Relaxed structures: Fm-3m CeO2(111) on P-3m1 SnSe2(0001)

1 cell of CeO2(111) on 1 of SnSe2(0001), with [1-10] along [11-20]; the film is strained by +0.0% and +0.0% in the plane and +0.2% along its normal. The learned potential PET-MAD placed the film on the substrate, for up to three pairs of terminations. DFT then relaxed up to 6 Å on each side of the interface, with the rest of the substrate held and the rest of the film rigid, and the same atoms of each slab alone.

The interface (6 Ce, 12 O, 8 Se and 4 Sn atoms), relaxed in r2SCAN+rVV10:
30
Lattice="3.8345 0 0 -1.9172 3.3208 0 0 0 56" pbc="T T F"
Se 1.925 1.112 7.283
Sn 0.008 0.003 8.851
Se 0.005 2.217 10.424
Se 1.917 1.107 13.458
Sn 0 0 15.033
Se 0 2.214 16.609
Se 1.917 1.107 19.678
Sn 0 0 21.253
Se 0 2.214 22.829
Se 1.917 3.246 25.972
Sn -0.001 2.139 27.538
Se 1.915 1.032 29.096
O -0.002 2.11 31.682
Ce 1.917 1.004 32.443
O 1.915 3.216 33.23
O 1.916 1.002 34.756
Ce 1.915 3.215 35.549
O -0.001 2.107 36.332
O 1.916 3.213 37.896
Ce -0.002 2.106 38.68
O 1.916 1 39.464
O -0.002 2.106 41.032
Ce 1.916 1 41.816
O 1.916 3.213 42.6
O 1.916 0.999 44.161
Ce 1.913 3.215 44.936
O 0 2.107 45.731
O 1.917 3.214 47.252
Ce 0 2.106 48.051
O 1.919 1.001 48.805

The strained slab of Fm-3m CeO2(111) alone (6 Ce and 12 O atoms), relaxed in r2SCAN+rVV10:
18
Lattice="3.8345 0 0 -1.9172 3.3208 0 0 0 30.24" pbc="T T F"
O -0.001 2.082 6.551
Ce 1.916 0.976 7.313
O 1.916 3.189 8.1
O 1.916 0.976 9.621
Ce 1.916 3.19 10.42
O -0.002 2.083 11.203
O 1.915 3.191 12.768
Ce -0.002 2.084 13.552
O 1.915 0.977 14.336
O -0.002 2.084 15.904
Ce 1.915 0.977 16.688
O 1.915 3.191 17.472
O 1.916 0.977 19.034
Ce 1.913 3.193 19.808
O -0.001 2.085 20.604
O 1.917 3.192 22.125
Ce 0 2.083 22.923
O 1.919 0.978 23.678
